Relaxed crystal structures

BaScCo3 (P4/nmm), relaxed in r2SCAN:
{"group": "P4/nmm", "origin": 2, "cell": {"a": 4.414, "c": 12.122}, "sites": [["Ba", "2c", 0.25, 0.25, 0.167], ["Sc", "2c", 0.25, 0.25, 0.4838], ["Co", "2c", 0.25, 0.25, 0.6979], ["Co", "4f", 0.75, 0.25, 0.3626]]}

BaScCo3 (P3m1), relaxed in r2SCAN:
{"group": "P3m1", "cell": {"a": 4.762, "c": 24.948}, "sites": [["Co", "3d", 0.4998, 0.5002, 0], ["Sc", "1a", 0, 0, 0.0543], ["Co", "1c", "2/3", "1/3", 0.0826], ["Sc", "1b", "1/3", "2/3", 0.1017], ["Co", "3d", 0.8349, 0.1651, 0.1622], ["Sc", "1b", "1/3", "2/3", 0.222], ["Co", "1a", 0, 0, 0.2458], ["Sc", "1c", "2/3", "1/3", 0.2642], ["Co", "3d", 0.1669, 0.8331, 0.329], ["Co", "1c", "2/3", "1/3", 0.3621], ["Ba", "1b", "1/3", "2/3", 0.448], ["Ba", "1a", 0, 0, 0.6051], ["Ba", "1b", "1/3", "2/3", 0.7496], ["Ba", "1a", 0, 0, 0.9089]]}

BaScCo3 (R3m), relaxed in r2SCAN:
{"group": "R3m", "cell": {"a": 4.622, "c": 20.158}, "sites": [["Co", "9b", 0.5001, 0.4999, 0], ["Sc", "3a", 0, 0, 0.0662], ["Ba", "3a", 0, 0, 0.8855]]}

BaScCo3 (P3m1), relaxed in r2SCAN:
{"group": "P3m1", "cell": {"a": 4.776, "c": 43.872}, "sites": [["Co", "3d", 0.4999, 0.5001, 0], ["Sc", "1a", 0, 0, 0.0314], ["Co", "1c", "2/3", "1/3", 0.0465], ["Sc", "1b", "1/3", "2/3", 0.0597], ["Co", "3d", 0.8332, 0.1668, 0.0914], ["Sc", "1b", "1/3", "2/3", 0.1364], ["Co", "1a", 0, 0, 0.136], ["Co", "1c", "2/3", "1/3", 0.1369], ["Co", "3d", 0.8339, 0.1661, 0.1817], ["Sc", "1b", "1/3", "2/3", 0.213], ["Co", "1a", 0, 0, 0.2276], ["Sc", "1c", "2/3", "1/3", 0.2391], ["Co", "3d", 0.1676, 0.8324, 0.2737], ["Sc", "1c", "2/3", "1/3", 0.3078], ["Co", "1b", "1/3", "2/3", 0.321], ["Sc", "1a", 0, 0, 0.3319], ["Co", "3d", 0.5001, 0.4999, 0.3684], ["Co", "1a", 0, 0, 0.3873], ["Ba", "1c", "2/3", "1/3", 0.4359], ["Ba", "1b", "1/3", "2/3", 0.5253], ["Ba", "1c", "2/3", "1/3", 0.6073], ["Ba", "1b", "1/3", "2/3", 0.6897], ["Ba", "1c", "2/3", "1/3", 0.7717], ["Ba", "1b", "1/3", "2/3", 0.8538], ["Ba", "1a", 0, 0, 0.9486]]}

BaScCo3 (C2/m), relaxed in r2SCAN:
{"group": "C2/m", "cell": {"a": 8.452, "b": 4.663, "c": 37.379, "beta": 92.36}, "sites": [["Ba", "4i", 0.1096, 0, 0.2489], ["Ba", "4i", 0.1861, 0, 0.6445], ["Ba", "4i", 0.1521, 0, 0.4519], ["Sc", "4i", 0.0916, 0, 0.1516], ["Sc", "4i", 0.2419, 0, 0.8807], ["Sc", "4i", 0.2438, 0, 0.9648], ["Co", "4i", 0.0817, 0, 0.0264], ["Co", "4i", 0.256, 0, 0.0794], ["Co", "4i", 0.3999, 0, 0.8116], ["Co", "4i", 0.4273, 0, 0.0256], ["Co", "4i", 0.4229, 0, 0.1332], ["Co", "8j", 0.0078, 0.2501, 0.0809], ["Co", "8j", 0.1507, 0.2505, 0.8119]]}
